Relaxed surfaces of Mo4B4AgSb (C2221)

Miller indices refer to the conventional cell with roughly a = 4.4 Å, b = 55.7 Å, c = 4.4 Å. A slab's termination, or an adsorbate's site, needn't be the most stable one. Unless it was free, the lattice is the bulk crystal's, which may come from another functional.

A (010) slab (4 Ag, 16 B, 16 Mo and 4 Sb atoms), relaxed in RPBE with the first 16 atoms held:
40
Lattice="4.4068 0 0 0 4.4084 0 0 0 39.7912" pbc="T T F"
Sb 3.842 4.375 6.577
Ag 1.364 2.159 6.865
Ag 3.523 2.149 8.863
Sb 1.42 4.354 8.9
Ag 1.102 0 11.754
Sb 3.305 2.204 11.824
Mo 3.305 0 13.859
Mo 1.102 2.204 13.855
B 1.102 0 14.554
B 3.305 2.204 14.593
B 2.202 1.101 15.561
B 0.001 3.307 15.561
Mo 0.007 1.097 16.322
Mo 2.197 3.311 16.322
Mo 2.203 1.103 18.109
Mo 0 3.305 18.109
B 0 1.102 18.841
B 2.203 3.306 18.842
B 1.102 0 19.874
B 3.305 2.204 19.875
Mo 3.305 0 20.587
Mo 1.102 2.204 20.587
Mo 1.102 0 22.42
Mo 3.305 2.204 22.42
B 3.305 0 23.132
B 1.102 2.204 23.131
B 0.001 1.103 24.164
B 2.203 3.305 24.163
Mo 2.203 1.103 24.898
Mo 0.001 3.306 24.898
Mo 4.402 1.097 26.683
Mo 2.208 3.311 26.683
B 2.201 1.105 27.444
B 0.003 3.303 27.444
B 3.305 0 28.433
B 1.102 2.204 28.427
Mo 1.102 0 29.15
Mo 3.305 2.204 29.15
Ag 3.305 0 31.169
Sb 1.102 2.204 31.263

A (010) slab with H added as an adsorbate (8 Ag, 32 B, 1 H, 32 Mo and 8 Sb atoms), relaxed in RPBE with the first 48 atoms held:
81
Lattice="4.4068 4.4084 0 -4.4068 4.4084 0 0 0 39.7912" pbc="T T F"
Sb 1.102 2.204 6.028
Sb 1.102 6.613 6.028
Ag -1.102 4.408 6.122
Ag 3.305 4.408 6.122
Mo -1.102 2.204 8.141
Mo -3.305 4.408 8.141
Mo 1.102 4.408 8.141
Mo -1.102 6.613 8.141
B 1.102 2.204 8.866
B -1.102 4.408 8.855
B 3.305 4.408 8.855
B 1.102 6.613 8.866
B -0.001 3.307 9.847
B -2.202 5.509 9.847
B 2.204 5.509 9.847
B -0.001 7.716 9.847
Mo -0.007 1.097 10.608
Mo -2.197 3.311 10.608
Mo 2.21 3.311 10.608
Mo -0.007 5.506 10.608
Mo 0 3.305 12.395
Mo -2.203 5.511 12.395
Mo 2.204 5.511 12.395
Mo 0 7.714 12.395
B 0 1.102 13.128
B -2.203 3.306 13.128
B 2.204 3.306 13.128
B 0 5.511 13.128
B 1.102 2.204 14.16
B -1.102 4.408 14.16
B 3.305 4.408 14.16
B 1.102 6.613 14.16
Mo -1.102 2.204 14.873
Mo -3.305 4.408 14.872
Mo 1.102 4.408 14.872
Mo -1.102 6.613 14.873
Mo 1.102 2.204 16.704
Mo -1.102 4.408 16.705
Mo 3.305 4.408 16.705
Mo 1.102 6.613 16.704
B -1.102 2.204 17.417
B -3.305 4.408 17.417
B 1.102 4.408 17.417
B -1.102 6.613 17.417
B 0 1.102 18.449
B -2.204 3.306 18.449
B 2.203 3.306 18.449
B 0 5.511 18.449
Mo -0.001 3.306 19.182
Mo -2.203 5.511 19.183
Mo 2.203 5.511 19.183
Mo 0 7.714 19.183
Mo 0.008 1.098 20.97
Mo -2.209 3.313 20.972
Mo 2.195 3.31 20.969
Mo 0.005 5.504 20.972
B -0.001 3.307 21.732
B -2.203 5.51 21.735
B 2.203 5.511 21.724
B 0 7.715 21.726
B -1.1 2.205 22.703
B -3.304 4.409 22.736
B 1.1 4.409 22.732
B -1.1 6.612 22.7
Mo 1.102 2.205 23.442
Mo -1.106 4.406 23.444
Mo 3.306 4.412 23.427
Mo 1.105 6.614 23.437
Sb -1.117 2.158 25.484
Sb -1.105 6.645 25.454
Ag -3.33 4.407 25.587
Ag 1.064 4.418 25.561
Ag -1.26 7.428 28.2
Ag -1.375 1.638 28.359
Sb -2.591 4.534 28.355
Sb 0.438 4.074 28.661
Ag 0.746 6.548 30.086
Sb -0.148 0.296 30.561
Ag -2.113 6.497 30.9
Sb 0.257 4.045 31.599
H 1.48 5.324 31.816

A (010) slab with H added as an adsorbate (8 Ag, 32 B, 1 H, 32 Mo and 8 Sb atoms), relaxed in RPBE with the first 48 atoms held:
81
Lattice="4.4068 4.4084 0 -4.4068 4.4084 0 0 0 39.7912" pbc="T T F"
Sb 1.102 2.204 6.028
Sb 1.102 6.613 6.028
Ag -1.102 4.408 6.122
Ag 3.305 4.408 6.122
Mo -1.102 2.204 8.141
Mo -3.305 4.408 8.141
Mo 1.102 4.408 8.141
Mo -1.102 6.613 8.141
B 1.102 2.204 8.866
B -1.102 4.408 8.855
B 3.305 4.408 8.855
B 1.102 6.613 8.866
B -0.001 3.307 9.847
B -2.202 5.509 9.847
B 2.204 5.509 9.847
B -0.001 7.716 9.847
Mo -0.007 1.097 10.608
Mo -2.197 3.311 10.608
Mo 2.21 3.311 10.608
Mo -0.007 5.506 10.608
Mo 0 3.305 12.395
Mo -2.203 5.511 12.395
Mo 2.204 5.511 12.395
Mo 0 7.714 12.395
B 0 1.102 13.128
B -2.203 3.306 13.128
B 2.204 3.306 13.128
B 0 5.511 13.128
B 1.102 2.204 14.16
B -1.102 4.408 14.16
B 3.305 4.408 14.16
B 1.102 6.613 14.16
Mo -1.102 2.204 14.873
Mo -3.305 4.408 14.872
Mo 1.102 4.408 14.872
Mo -1.102 6.613 14.873
Mo 1.102 2.204 16.704
Mo -1.102 4.408 16.705
Mo 3.305 4.408 16.705
Mo 1.102 6.613 16.704
B -1.102 2.204 17.417
B -3.305 4.408 17.417
B 1.102 4.408 17.417
B -1.102 6.613 17.417
B 0 1.102 18.449
B -2.204 3.306 18.449
B 2.203 3.306 18.449
B 0 5.511 18.449
Mo -0.001 3.306 19.183
Mo -2.202 5.511 19.182
Mo 2.204 5.511 19.183
Mo -0.001 7.714 19.182
Mo 0.006 1.096 20.97
Mo -2.21 3.311 20.973
Mo 2.197 3.312 20.97
Mo 0.006 5.505 20.971
B 0 3.305 21.729
B -2.204 5.509 21.73
B 2.203 5.51 21.729
B 0 7.715 21.731
B -1.102 2.202 22.701
B -3.305 4.407 22.734
B 1.101 4.408 22.732
B -1.101 6.612 22.698
Mo 1.105 2.209 23.433
Mo -1.097 4.408 23.441
Mo 3.296 4.403 23.44
Mo 1.1 6.608 23.442
Sb -1.094 2.213 25.469
Ag -3.33 4.448 25.535
Sb -1.096 6.613 25.465
Ag 1.131 4.387 25.637
Ag 1.71 7.073 27.777
Ag -1.213 7.163 28.252
Sb 0.672 4.367 28.582
Sb -3.459 5.219 29.008
Ag -0.91 2.571 30.235
Ag 0.639 6.697 30.475
Sb 2.772 4.271 30.684
Sb -2.013 4.796 31.499
H -3.431 4.548 32.506

A (010) slab (8 Ag, 32 B, 32 Mo and 8 Sb atoms), relaxed in RPBE with the first 48 atoms held:
80
Lattice="4.4068 4.4084 0 -4.4068 4.4084 0 0 0 39.7912" pbc="T T F"
Sb 1.102 2.204 6.028
Sb 1.102 6.613 6.028
Ag -1.102 4.408 6.122
Ag 3.305 4.408 6.122
Mo -1.102 2.204 8.141
Mo -3.305 4.408 8.141
Mo 1.102 4.408 8.141
Mo -1.102 6.613 8.141
B 1.102 2.204 8.866
B -1.102 4.408 8.855
B 3.305 4.408 8.855
B 1.102 6.613 8.866
B -0.001 3.307 9.847
B -2.202 5.509 9.847
B 2.204 5.509 9.847
B -0.001 7.716 9.847
Mo -0.007 1.097 10.608
Mo -2.197 3.311 10.608
Mo 2.21 3.311 10.608
Mo -0.007 5.506 10.608
Mo 0 3.305 12.395
Mo -2.203 5.511 12.395
Mo 2.204 5.511 12.395
Mo 0 7.714 12.395
B 0 1.102 13.128
B -2.203 3.306 13.128
B 2.204 3.306 13.128
B 0 5.511 13.128
B 1.102 2.204 14.16
B -1.102 4.408 14.16
B 3.305 4.408 14.16
B 1.102 6.613 14.16
Mo -1.102 2.204 14.873
Mo -3.305 4.408 14.872
Mo 1.102 4.408 14.872
Mo -1.102 6.613 14.873
Mo 1.102 2.204 16.704
Mo -1.102 4.408 16.705
Mo 3.305 4.408 16.705
Mo 1.102 6.613 16.704
B -1.102 2.204 17.417
B -3.305 4.408 17.417
B 1.102 4.408 17.417
B -1.102 6.613 17.417
B 0 1.102 18.449
B -2.204 3.306 18.449
B 2.203 3.306 18.449
B 0 5.511 18.449
Mo -0.001 3.306 19.182
Mo -2.203 5.511 19.182
Mo 2.204 5.51 19.183
Mo 0 7.714 19.183
Mo 0.008 1.098 20.97
Mo -2.208 3.314 20.971
Mo 2.194 3.31 20.968
Mo 0.005 5.502 20.971
B 0.001 3.307 21.737
B -2.204 5.509 21.736
B 2.203 5.51 21.726
B 0 7.716 21.72
B -1.101 2.205 22.703
B -3.303 4.41 22.739
B 1.1 4.408 22.738
B -1.103 6.61 22.697
Mo 1.108 2.206 23.444
Mo -1.101 4.409 23.448
Mo 3.306 4.405 23.426
Mo 1.095 6.616 23.429
Sb -1.13 2.175 25.432
Sb -1.095 6.617 25.456
Ag -3.332 4.43 25.64
Ag 1.119 4.451 25.652
Ag -0.819 7.624 28.082
Ag 2.488 5.875 28.15
Sb 0.261 3.591 28.397
Sb -2.568 4.496 28.438
Ag 0.901 6.873 30.346
Ag -1.978 6.37 30.509
Sb 3.246 4.74 30.69
Sb 0.372 4.213 31.227
